Relaxed structures from a DFT study of these cases:
- an O vacancy with added H near the interface of amorphous Al2O3 on β-Ga2O3(-201)
- an O vacancy near the interface of amorphous Al2O3 on β-Ga2O3(-201)

They can include metastable forms and reference structures, such as a clean host or a free molecule. Learned potentials proposed many of the starting structures, and made any amorphous part.

A periodic cell (Al48Ga60HO161, charge +3), relaxed in r2SCAN:
270
Lattice="10.5862 0 0 0.3246 10.5813 0 0 0 25.3893" pbc="T T T"
Al 0.461 9.918 0.037
Ga 5.971 8.667 0.138
Ga 3.682 6.641 0.22
Ga 7.831 0.128 0.431
Ga 9.885 2.238 0.359
Ga 1.693 4.218 0.45
O 3.382 4.841 0.817
O 5.449 6.93 0.791
O 7.608 9.059 1.044
O 0.99 2.654 1.094
O 0.401 5.498 1.08
O 4.767 9.937 1.105
O 9.592 0.454 1.187
O 3.888 1.895 1.238
O 6.213 4 1.155
O 8.39 6.118 1.169
O 6.657 1.418 1.262
O 2.615 7.677 1.285
O 10.49 8.477 1.314
O 1.853 10.414 1.316
O 8.827 3.369 1.419
Ga 6.468 5.868 2.013
Ga 4.351 3.744 2.074
Ga 2.088 1.583 2.23
Ga 1.044 7.168 2.234
Ga 8.697 8.008 2.19
Ga 3.219 9.261 2.159
Ga 5.08 0.774 2.41
Ga 7.282 2.881 2.474
Ga 9.392 4.929 2.478
Ga 10.85 10.096 2.633
O 4.953 5.288 3.124
O 2.78 3.191 3.164
O 7.133 7.34 3.164
O 3.332 0.369 3.297
O 5.52 2.505 3.33
O 9.905 6.698 3.263
O 7.678 4.616 3.36
O 2.075 6.024 3.433
O 4.293 8.185 3.427
O 1.502 8.816 3.406
O 0.64 1.056 3.498
O 9.272 9.427 3.474
O 6.46 10.249 3.526
O 8.325 1.757 3.618
O 10.523 3.92 3.589
Ga 3.796 6.482 3.922
Ga 1.67 4.342 4.044
Ga 6 8.521 4.002
Ga 10.018 2.246 4.139
Ga 7.805 0.086 4.154
Ga 3.221 0.509 5.14
Ga 9.777 6.869 5.12
Ga 5.409 2.627 5.172
Ga 7.582 4.75 5.196
Ga 1.407 8.942 5.234
O 4.908 0.956 5.754
O 7.085 3.078 5.792
O 9.274 5.205 5.757
O 3.688 6.598 5.848
O 0.859 7.28 5.77
O 3.08 9.435 5.78
O 4.261 3.817 5.945
O 1.513 4.477 5.92
O 6.439 5.958 5.931
O 5.891 8.707 5.903
O 7.709 0.248 6.012
O 2.082 1.698 5.953
O 9.884 2.37 6.002
O 8.641 8.038 5.968
O 10.825 10.147 6.001
Ga 2.693 3.242 6.924
Ga 4.876 5.384 6.89
Ga 1.936 6.214 6.92
Ga 7.082 7.473 6.938
Ga 4.136 8.34 6.913
Ga 0.534 1.12 6.963
Ga 8.137 2.006 7.012
Ga 10.313 4.123 6.96
Ga 9.261 9.575 6.974
Ga 6.287 10.463 6.969
O 9.343 0.757 8.027
O 0.94 2.885 7.972
O 3.139 5.011 7.958
O 0.398 5.62 8.02
O 5.313 7.12 7.956
O 2.583 7.745 7.97
O 7.497 9.218 8.009
O 4.766 9.864 8.015
O 6.575 1.429 8.05
O 8.773 3.536 8.053
O 1.564 0.069 8.241
O 3.701 2.198 8.209
O 5.908 4.364 8.208
O 8.1 6.419 8.239
O 10.286 8.528 8.249
Ga 5.393 2.681 8.647
Ga 3.277 0.491 8.729
Ga 9.818 6.827 8.731
Ga 1.423 8.94 8.71
Ga 7.61 4.742 8.777
Ga 0.808 3.044 9.8
Ga 2.994 5.174 9.795
Ga 5.209 7.256 9.793
Ga 9.279 0.856 9.868
Ga 7.434 9.311 9.852
O 0.366 1.364 10.424
O 2.486 3.509 10.403
O 4.668 5.617 10.438
O 6.891 7.658 10.438
O 9.084 9.792 10.49
O 3.225 0.643 10.62
O 5.279 2.821 10.564
O 1.855 6.351 10.639
O 9.703 6.954 10.625
O 1.332 9.077 10.593
O 10.247 4.176 10.688
O 7.487 4.818 10.677
O 4.116 8.432 10.688
O 6.329 10.518 10.731
O 8.118 2.003 10.757
Ga 6.422 1.622 11.419
Ga 1.473 0.257 11.513
Ga 3.536 2.437 11.573
Ga 5.708 4.56 11.643
Ga 0.299 5.761 11.63
Ga 7.939 6.556 11.604
Ga 2.5 7.87 11.618
Ga 10.164 8.693 11.617
Ga 8.738 3.574 11.719
Ga 4.766 9.936 11.693
O 8.623 8.091 12.629
O 2.952 9.618 12.642
O 10.832 10.223 12.568
O 4.851 1.159 12.689
O 2.068 1.817 12.655
O 6.969 3.207 12.742
O 4.176 3.937 12.656
O 9.132 5.37 12.735
O 6.352 6.036 12.724
O 0.704 7.549 12.792
O 9.818 2.49 12.942
O 1.34 4.757 12.851
O 3.435 6.86 12.96
O 5.841 8.862 12.976
Ga 0.918 3.093 13.345
Ga 3.019 5.149 13.447
Ga 5.12 7.242 13.427
Ga 10.055 0.853 13.759
Ga 7.468 8.553 13.868
H 6.707 1.333 13.985
Al 4.498 1.226 14.441
Al 2.701 9.774 14.381
Al 6.913 3.523 14.502
Al 9.132 5.584 14.52
Al 0.52 7.701 14.614
O 6.325 1.695 14.801
O 1.146 0.406 14.934
O 4.33 10.205 14.931
O 8.539 3.997 15.054
O 10.724 6.039 15.121
O 7.898 6.839 15.108
O 8.975 0.903 15.202
O 0.703 2.993 15.199
O 5.646 4.55 15.202
O 2.084 8.348 15.196
O 3.5 2.365 15.341
O 2.869 5.095 15.258
O 5.3 7.417 15.31
O 7.238 9.546 15.352
O 9.9 8.791 15.473
Al 6.388 6.12 15.913
Al 1.786 1.79 16.002
Al 4.016 3.951 16.122
Al 7.26 0.686 16.221
Al 9.601 2.879 16.232
Al 5.474 9.096 16.2
Al 10.324 10.37 16.371
Al 1.335 5.216 16.452
Al 8.423 8.388 16.637
O 7.846 2.36 16.897
O 5.564 0.24 16.986
Al 2.283 8.384 17.021
O 10.615 1.445 17.101
O 10.453 4.232 17.2
O 6.972 5.302 17.333
O 1.449 6.838 17.335
O 3.909 9.115 17.267
O 2.622 4.207 17.423
O 6.701 8.141 17.387
O 1.009 9.588 17.443
O 8.667 10.245 17.351
O 2.539 1.092 17.5
O 5.075 3.569 17.652
O 9.269 7.195 17.728
Al 4.036 0.211 17.92
Al 6.934 3.421 18.079
Al 1.024 0.55 18.334
Al 8.204 5.924 18.407
Al 3.779 4.137 18.74
Al 0.324 7.38 18.761
Al 10.202 4.084 18.947
Al 7.739 0.509 19
O 8.436 4.21 18.953
O 6.605 1.902 19.128
Al 6.571 8.236 19.191
O 10.659 5.725 19.578
O 2.067 7.897 19.59
O 4.351 0.45 19.652
O 4.145 5.576 19.659
O 7.452 6.772 19.749
O 4.868 8.342 19.719
O 0.482 2.831 19.819
O 7.513 9.59 19.776
O 9.162 0.682 19.911
O 10.277 8.579 19.925
O 1.173 0.164 19.968
O 3.464 2.924 19.975
Al 3.564 7.177 20.151
Al 5.191 2.075 20.285
Al 1.932 3.051 20.834
Al 4.393 9.725 20.812
O 5.798 3.714 20.933
Al 1.217 9.094 20.873
Al 9.059 9.551 20.947
Al 10.536 1.248 20.962
Al 5.007 5.287 21.348
Al 0.301 5.794 21.344
Al 7.964 6.465 21.442
O 1.645 4.637 21.669
O 9.219 5.203 21.839
O 4.061 6.842 21.816
O 2.898 9.401 21.766
O 10.599 10.206 21.937
O 5.399 1.456 21.957
O 1.56 1.804 21.962
O 0.897 7.311 21.994
O 8.642 7.998 21.957
O 6.378 6.221 22.092
O 5.536 9.302 22.079
O 9.495 2.186 22.242
O 8.141 10.54 22.317
O 4.267 4.366 22.74
Al 6.155 0.049 22.758
Al 5.598 3.113 22.767
Al 5.464 7.631 22.849
Al 8.883 3.703 22.919
Al 2.638 4.737 23.181
Al 9.244 0.635 23.252
O 7.181 3.679 23.481
Al 3.092 9.389 23.572
Al 1.733 1.699 23.697
Al 0.976 7.351 23.74
Al 8.619 8.254 23.72
O 6.905 7.942 24.001
O 3.052 0.51 24.098
O 2.053 3.386 24.156
O 2.187 6.113 24.212
O 9.866 7.008 24.244
O 4.256 8.14 24.194
O 1.514 8.934 24.263
O 0.231 1.006 24.365
O 5.265 2.392 24.401
O 9.752 4.121 24.415
O 9.403 9.706 24.412
O 6.196 10.477 24.506
O 8.259 1.653 24.677
Al 4.484 0.948 25.147
Al 6.811 2.856 25.147
Al 9.584 5.628 25.308

A periodic cell (Al48Ga60HO161, charge +3), relaxed in r2SCAN:
270
Lattice="10.5862 0 0 0.3246 10.5813 0 0 0 25.3893" pbc="T T T"
Al 0.454 9.928 0.03
Ga 5.969 8.673 0.134
Ga 3.678 6.649 0.209
Ga 7.825 0.133 0.42
Ga 9.881 2.245 0.351
Ga 1.687 4.225 0.442
O 3.374 4.85 0.824
O 5.444 6.937 0.795
O 0.983 2.665 1.101
O 0.394 5.506 1.083
O 7.6 9.07 1.053
O 4.762 9.939 1.105
O 9.588 0.459 1.188
O 3.882 1.9 1.235
O 6.211 4.008 1.153
O 8.389 6.129 1.17
O 6.654 1.421 1.267
O 2.615 7.676 1.291
O 10.485 8.48 1.319
O 1.847 10.417 1.318
O 8.828 3.374 1.421
Ga 6.466 5.874 2.007
Ga 4.347 3.749 2.068
Ga 2.083 1.586 2.224
Ga 1.042 7.167 2.229
Ga 8.695 8.011 2.183
Ga 3.219 9.263 2.151
Ga 5.076 0.78 2.398
Ga 7.277 2.89 2.465
Ga 9.394 4.931 2.47
Ga 10.847 10.096 2.628
O 4.953 5.289 3.126
O 2.781 3.189 3.168
O 7.135 7.343 3.168
O 3.327 0.371 3.293
O 5.517 2.51 3.327
O 9.906 6.699 3.267
O 7.679 4.623 3.357
O 2.067 6.032 3.45
O 4.286 8.188 3.433
O 1.497 8.814 3.409
O 0.639 1.053 3.504
O 9.27 9.428 3.481
O 6.446 10.254 3.524
O 8.322 1.771 3.615
O 10.522 3.927 3.594
Ga 3.796 6.482 3.918
Ga 1.673 4.34 4.042
Ga 5.997 8.523 3.993
Ga 7.795 0.099 4.118
Ga 10.018 2.25 4.129
Ga 3.22 0.509 5.133
Ga 9.788 6.856 5.118
Ga 5.403 2.633 5.166
Ga 7.583 4.753 5.189
Ga 1.422 8.933 5.23
O 4.906 0.96 5.747
O 7.082 3.082 5.785
O 9.276 5.2 5.765
O 0.849 7.293 5.811
O 3.088 9.435 5.787
O 4.257 3.822 5.939
O 1.516 4.473 5.922
O 6.443 5.954 5.94
O 3.692 6.596 5.851
O 5.899 8.705 5.9
O 7.704 0.253 5.984
O 2.087 1.694 5.958
O 9.886 2.363 5.997
O 8.66 8.024 5.989
O 10.84 10.128 6.023
Ga 2.706 3.235 6.933
Ga 4.883 5.372 6.901
Ga 1.956 6.197 6.908
Ga 7.083 7.466 6.943
Ga 4.15 8.334 6.908
Ga 9.242 9.595 6.906
Ga 0.544 1.12 6.967
Ga 8.131 2.014 6.994
Ga 10.321 4.11 6.955
Ga 6.28 10.47 6.951
O 9.339 0.755 8.011
O 6.586 1.418 8.045
O 0.947 2.882 7.971
O 3.144 5.006 7.963
O 0.412 5.617 8.015
O 5.315 7.116 7.958
O 2.589 7.733 7.969
O 7.501 9.225 7.995
O 4.781 9.858 8.025
O 8.779 3.522 8.059
O 1.579 0.055 8.238
O 3.724 2.187 8.206
O 5.915 4.339 8.206
O 8.114 6.408 8.234
O 10.25 8.57 8.361
Ga 3.29 0.49 8.743
Ga 5.411 2.659 8.698
Ga 1.478 8.93 8.735
Ga 7.61 4.731 8.78
Ga 9.827 6.776 8.751
H 9.658 9.196 9.387
Ga 9.26 0.952 9.841
Ga 0.827 3.049 9.807
Ga 2.998 5.167 9.809
Ga 5.195 7.247 9.803
Ga 7.33 9.34 9.829
O 9.174 9.695 10.235
O 0.369 1.357 10.377
O 2.505 3.496 10.396
O 4.676 5.604 10.427
O 6.893 7.661 10.393
O 3.225 0.626 10.624
O 5.295 2.799 10.591
O 1.856 6.355 10.648
O 9.719 6.96 10.632
O 1.325 9.064 10.607
O 10.243 4.174 10.674
O 7.502 4.822 10.668
O 4.122 8.444 10.695
O 8.106 1.964 10.815
O 6.372 10.536 10.806
Ga 1.463 0.268 11.518
Ga 6.409 1.646 11.587
Ga 3.541 2.424 11.608
Ga 0.299 5.741 11.641
Ga 7.925 6.565 11.598
Ga 2.518 7.87 11.639
Ga 8.734 3.58 11.742
Ga 5.712 4.554 11.663
Ga 10.196 8.654 11.707
Ga 4.767 9.948 11.745
O 8.569 8.172 12.543
O 10.738 10.28 12.486
O 2.024 1.821 12.612
O 4.165 3.947 12.643
O 4.806 1.162 12.705
O 6.956 3.236 12.724
O 9.14 5.379 12.724
O 6.342 6.066 12.677
O 2.927 9.615 12.655
O 1.349 4.753 12.848
O 0.701 7.549 12.843
O 9.827 2.501 12.936
O 3.437 6.855 12.965
O 5.844 8.853 12.983
Ga 0.921 3.096 13.367
Ga 5.119 7.244 13.443
Ga 3.024 5.145 13.465
Ga 10.053 0.862 13.767
Ga 7.477 8.52 13.891
Al 2.743 9.772 14.41
Al 4.655 1.21 14.518
Al 6.893 3.36 14.531
Al 9.124 5.523 14.524
Al 0.53 7.674 14.68
O 1.163 0.399 14.905
O 6.312 1.719 14.915
O 4.377 10.181 14.946
O 8.531 3.933 15.046
O 7.886 6.788 15.02
O 10.716 6 15.128
O 9.021 0.924 15.229
O 0.726 2.99 15.211
O 5.649 4.513 15.161
O 2.105 8.338 15.211
O 3.51 2.334 15.325
O 2.877 5.08 15.266
O 5.316 7.388 15.317
O 7.263 9.501 15.377
O 9.906 8.787 15.478
Al 6.399 6.05 15.843
Al 1.824 1.777 15.988
Al 7.237 0.731 16.149
Al 4.04 3.916 16.103
Al 9.604 2.842 16.248
Al 5.494 9.071 16.221
Al 10.33 10.371 16.382
Al 1.333 5.176 16.46
Al 8.411 8.454 16.681
O 5.586 0.192 17.029
O 7.913 2.334 16.984
Al 2.299 8.359 17.038
O 0.07 1.429 17.106
O 10.443 4.214 17.209
O 6.99 5.294 17.292
O 1.441 6.819 17.328
O 3.919 9.086 17.283
O 8.673 10.256 17.337
O 2.619 4.175 17.417
O 6.708 8.141 17.411
O 1.018 9.565 17.444
O 2.568 1.062 17.49
O 5.085 3.585 17.651
O 9.262 7.215 17.723
Al 4.056 0.185 17.93
Al 6.944 3.424 18.082
Al 1.059 0.528 18.318
Al 8.179 5.95 18.387
Al 3.779 4.141 18.729
Al 0.312 7.388 18.749
Al 7.726 0.538 18.956
Al 10.178 4.098 18.952
O 8.416 4.249 18.976
O 6.584 1.922 19.142
Al 6.563 8.256 19.198
O 10.659 5.738 19.576
O 2.064 7.909 19.579
O 4.336 0.456 19.666
O 4.135 5.581 19.66
O 7.438 6.785 19.744
O 4.863 8.352 19.734
O 0.455 2.853 19.837
O 7.504 9.617 19.765
O 9.133 0.693 19.914
O 10.271 8.591 19.919
O 1.158 0.177 19.963
O 3.457 2.937 19.976
Al 3.558 7.183 20.148
Al 5.178 2.083 20.289
Al 1.921 3.063 20.827
Al 4.38 9.733 20.819
Al 10.517 1.267 20.942
O 5.786 3.723 20.95
Al 1.205 9.107 20.864
Al 9.044 9.578 20.922
Al 4.997 5.297 21.348
Al 0.296 5.805 21.337
Al 7.957 6.473 21.429
O 1.639 4.648 21.672
O 9.215 5.217 21.843
O 4.051 6.851 21.818
O 2.883 9.41 21.768
O 8.631 8.011 21.941
O 10.588 10.222 21.931
O 5.387 1.467 21.966
O 1.555 1.814 21.957
O 0.892 7.321 21.991
O 6.372 6.232 22.09
O 5.518 9.314 22.094
O 9.487 2.197 22.245
O 8.132 10.542 22.326
Al 6.146 0.061 22.757
Al 5.592 3.128 22.765
O 4.264 4.385 22.756
Al 5.458 7.636 22.846
Al 8.879 3.717 22.914
Al 9.241 0.642 23.24
Al 2.629 4.745 23.178
O 7.178 3.691 23.485
Al 3.086 9.394 23.568
Al 1.728 1.706 23.685
Al 0.969 7.36 23.734
Al 8.612 8.271 23.698
O 6.902 7.952 24
O 3.045 0.516 24.097
O 2.047 3.391 24.156
O 2.174 6.117 24.218
O 9.858 7.024 24.241
O 4.248 8.142 24.199
O 1.51 8.94 24.267
O 0.228 1.014 24.366
O 5.26 2.405 24.405
O 9.748 4.13 24.417
O 9.398 9.715 24.414
O 6.195 10.488 24.511
O 8.255 1.663 24.68
Al 4.478 0.96 25.138
Al 6.81 2.866 25.138
Al 9.579 5.643 25.3

A periodic cell (Al48Ga60HO161, charge +1), relaxed in r2SCAN:
270
Lattice="10.5862 0 0 0.3246 10.5813 0 0 0 25.3893" pbc="T T T"
Al 0.457 9.935 0.029
Ga 5.966 8.677 0.123
Ga 3.672 6.658 0.211
Ga 9.874 2.256 0.347
Ga 7.825 0.139 0.42
Ga 1.683 4.237 0.437
O 3.369 4.856 0.833
O 5.439 6.941 0.795
O 0.977 2.677 1.098
O 0.39 5.515 1.084
O 7.594 9.076 1.052
O 4.759 9.946 1.112
O 9.587 0.466 1.187
O 3.876 1.908 1.242
O 6.203 4.015 1.166
O 8.38 6.128 1.175
O 6.647 1.423 1.279
O 2.607 7.685 1.295
O 10.479 8.488 1.325
O 1.842 10.426 1.323
O 8.815 3.377 1.429
Ga 6.45 5.88 2.019
Ga 4.335 3.757 2.083
Ga 2.071 1.598 2.229
Ga 1.032 7.178 2.243
Ga 8.684 8.021 2.191
Ga 3.209 9.272 2.161
Ga 5.068 0.784 2.412
Ga 7.267 2.889 2.481
Ga 9.376 4.937 2.482
Ga 10.835 10.107 2.633
O 4.936 5.302 3.138
O 2.765 3.2 3.179
O 7.116 7.352 3.168
O 3.312 0.381 3.3
O 5.501 2.52 3.339
O 9.887 6.706 3.27
O 7.663 4.622 3.377
O 2.061 6.031 3.444
O 4.277 8.192 3.435
O 1.482 8.828 3.418
O 0.624 1.07 3.502
O 9.253 9.444 3.475
O 6.442 10.259 3.537
O 8.311 1.769 3.631
O 10.511 3.929 3.595
Ga 3.778 6.493 3.947
Ga 5.982 8.531 4.011
Ga 1.655 4.351 4.066
Ga 7.787 0.1 4.165
Ga 10.003 2.258 4.157
Ga 3.177 0.524 5.145
Ga 9.751 6.868 5.132
Ga 5.364 2.649 5.183
Ga 7.554 4.748 5.217
Ga 1.376 8.952 5.25
O 4.871 0.969 5.738
O 7.047 3.074 5.806
O 9.249 5.204 5.761
O 0.835 7.284 5.769
O 3.054 9.444 5.78
O 4.22 3.843 5.948
O 1.485 4.489 5.938
O 6.407 5.96 5.944
O 3.661 6.615 5.869
O 5.86 8.716 5.91
O 7.665 0.262 6.023
O 2.047 1.712 5.97
O 9.851 2.381 6.015
O 8.608 8.047 5.952
O 10.784 10.162 5.999
Ga 4.843 5.397 6.925
Ga 7.058 7.472 6.947
Ga 4.093 8.354 6.947
Ga 6.237 10.467 6.942
Ga 0.491 1.135 6.985
Ga 8.087 2.011 7.043
Ga 2.661 3.26 6.955
Ga 10.276 4.131 6.994
Ga 1.898 6.232 6.955
Ga 9.237 9.572 6.982
O 9.29 0.768 8.031
O 0.905 2.895 7.995
O 3.11 5.03 7.982
O 0.361 5.637 8.025
O 5.284 7.14 7.977
O 2.53 7.775 7.98
O 7.473 9.21 7.989
O 4.723 9.901 8.012
O 6.492 1.408 8.095
O 8.719 3.55 8.054
O 1.517 0.064 8.234
O 3.689 2.208 8.206
O 5.894 4.361 8.211
O 8.092 6.427 8.238
O 10.258 8.519 8.254
Ga 3.209 0.517 8.745
Ga 5.356 2.715 8.75
Ga 7.582 4.767 8.829
Ga 9.8 6.823 8.81
Ga 1.379 8.952 8.792
H 5.875 0.466 9.665
Ga 0.791 3.051 9.846
Ga 2.978 5.169 9.842
Ga 5.17 7.264 9.835
Ga 7.52 9.189 9.824
Ga 9.217 0.903 9.882
O 0.326 1.361 10.411
O 2.494 3.482 10.383
O 4.674 5.596 10.423
O 6.873 7.632 10.443
O 9.087 9.803 10.467
O 6.321 10.562 10.508
O 3.194 0.647 10.622
O 5.299 2.756 10.635
O 10.22 4.231 10.645
O 4.034 8.457 10.637
O 8.041 2.056 10.718
O 7.474 4.861 10.7
O 1.836 6.345 10.671
O 9.683 6.981 10.68
O 1.285 9.095 10.657
Ga 3.523 2.441 11.631
Ga 1.327 0.288 11.664
Ga 6.484 1.665 11.742
Ga 8.701 3.661 11.696
Ga 5.697 4.586 11.714
Ga 0.283 5.753 11.704
Ga 2.474 7.863 11.677
Ga 10.131 8.718 11.722
Ga 4.59 9.984 11.687
Ga 7.922 6.636 11.766
O 2.011 1.811 12.627
O 4.141 3.964 12.645
O 10.688 10.304 12.647
O 4.824 1.154 12.693
O 6.341 6.091 12.716
O 8.535 8.209 12.668
O 2.886 9.626 12.683
O 9.674 2.505 12.844
O 6.926 3.3 12.765
O 9.136 5.411 12.788
O 0.72 7.526 12.806
O 5.805 9.007 12.763
O 1.316 4.647 12.851
O 3.524 6.866 12.939
Ga 9.002 0.808 13.306
Ga 0.79 2.96 13.394
Ga 5.229 7.369 13.444
Ga 7.51 9.593 13.366
Ga 2.984 5.168 13.461
Al 4.693 1.206 14.535
Al 2.797 9.737 14.464
Al 6.908 3.395 14.583
Al 9.156 5.509 14.622
Al 0.582 7.645 14.631
O 6.34 1.741 14.939
O 4.468 10.147 14.899
O 1.312 0.267 15.142
O 8.569 3.888 15.065
O 0.209 5.975 15.116
O 9.082 0.989 15.173
O 0.754 2.932 15.219
O 5.678 4.541 15.212
O 2.183 8.239 15.172
O 7.278 9.527 15.232
O 3.552 2.313 15.343
O 2.899 5.062 15.264
O 8.025 6.69 15.313
O 5.356 7.41 15.285
O 10 8.765 15.398
Al 6.44 6.1 15.921
Al 1.868 1.734 16.016
Al 7.328 0.683 16.122
Al 4.075 3.907 16.101
Al 5.583 9.078 16.149
Al 9.648 2.738 16.205
Al 10.516 10.374 16.154
Al 8.469 8.31 16.422
Al 1.368 5.155 16.45
O 5.634 0.164 17.025
O 7.957 2.29 17.026
Al 2.352 8.317 16.989
O 0.108 1.387 17.116
O 10.483 4.18 17.183
O 3.962 9.068 17.242
O 8.722 10.214 17.246
O 1.509 6.785 17.343
O 6.752 8.1 17.324
O 2.655 4.161 17.419
O 6.932 5.263 17.388
O 1.049 9.475 17.442
O 2.609 1.052 17.548
O 5.1 3.516 17.661
O 9.314 7.196 17.698
Al 4.098 0.154 17.915
Al 6.977 3.407 18.091
Al 1.076 0.44 18.287
Al 8.218 5.941 18.361
Al 3.811 4.105 18.724
Al 0.326 7.414 18.692
Al 7.792 0.519 18.838
Al 10.218 4.096 18.917
O 8.464 4.249 18.978
Al 6.624 8.261 19.109
O 6.631 1.904 19.159
O 10.701 5.74 19.555
O 2.106 7.907 19.61
O 4.377 0.434 19.664
O 4.169 5.553 19.659
O 7.483 6.8 19.717
O 4.921 8.33 19.708
O 7.54 9.619 19.714
O 9.142 0.679 19.901
O 0.465 2.863 19.855
O 10.3 8.579 19.923
O 1.166 0.17 19.955
O 3.488 2.926 19.998
Al 3.605 7.167 20.114
Al 5.221 2.056 20.279
Al 1.94 3.057 20.82
Al 1.232 9.101 20.847
Al 4.413 9.704 20.794
Al 10.527 1.268 20.909
Al 9.057 9.591 20.875
O 5.815 3.71 20.967
Al 5.028 5.289 21.338
Al 0.326 5.81 21.305
Al 7.985 6.486 21.394
O 1.664 4.648 21.67
O 9.24 5.229 21.84
O 4.083 6.852 21.801
O 2.912 9.418 21.767
O 8.644 8.021 21.928
O 10.601 10.231 21.928
O 5.399 1.465 21.978
O 1.569 1.815 21.958
O 0.907 7.313 22
O 6.406 6.231 22.074
O 5.539 9.306 22.089
O 9.494 2.202 22.245
O 8.142 10.536 22.328
Al 6.156 0.057 22.751
Al 5.606 3.127 22.762
O 4.288 4.399 22.766
Al 5.48 7.631 22.827
Al 8.89 3.73 22.901
Al 9.258 0.638 23.218
Al 2.647 4.75 23.17
O 7.19 3.698 23.494
Al 3.098 9.4 23.558
Al 1.733 1.711 23.681
Al 0.974 7.362 23.733
Al 8.621 8.284 23.676
O 6.913 7.953 23.999
O 3.049 0.521 24.107
O 2.058 3.398 24.156
O 2.186 6.119 24.223
O 9.861 7.034 24.247
O 4.261 8.146 24.194
O 1.521 8.942 24.27
O 0.233 1.021 24.368
O 5.267 2.413 24.413
O 9.746 4.136 24.424
O 9.406 9.72 24.414
O 6.194 10.49 24.51
O 8.252 1.668 24.69
Al 4.483 0.968 25.144
Al 6.816 2.879 25.144
Al 9.575 5.653 25.304
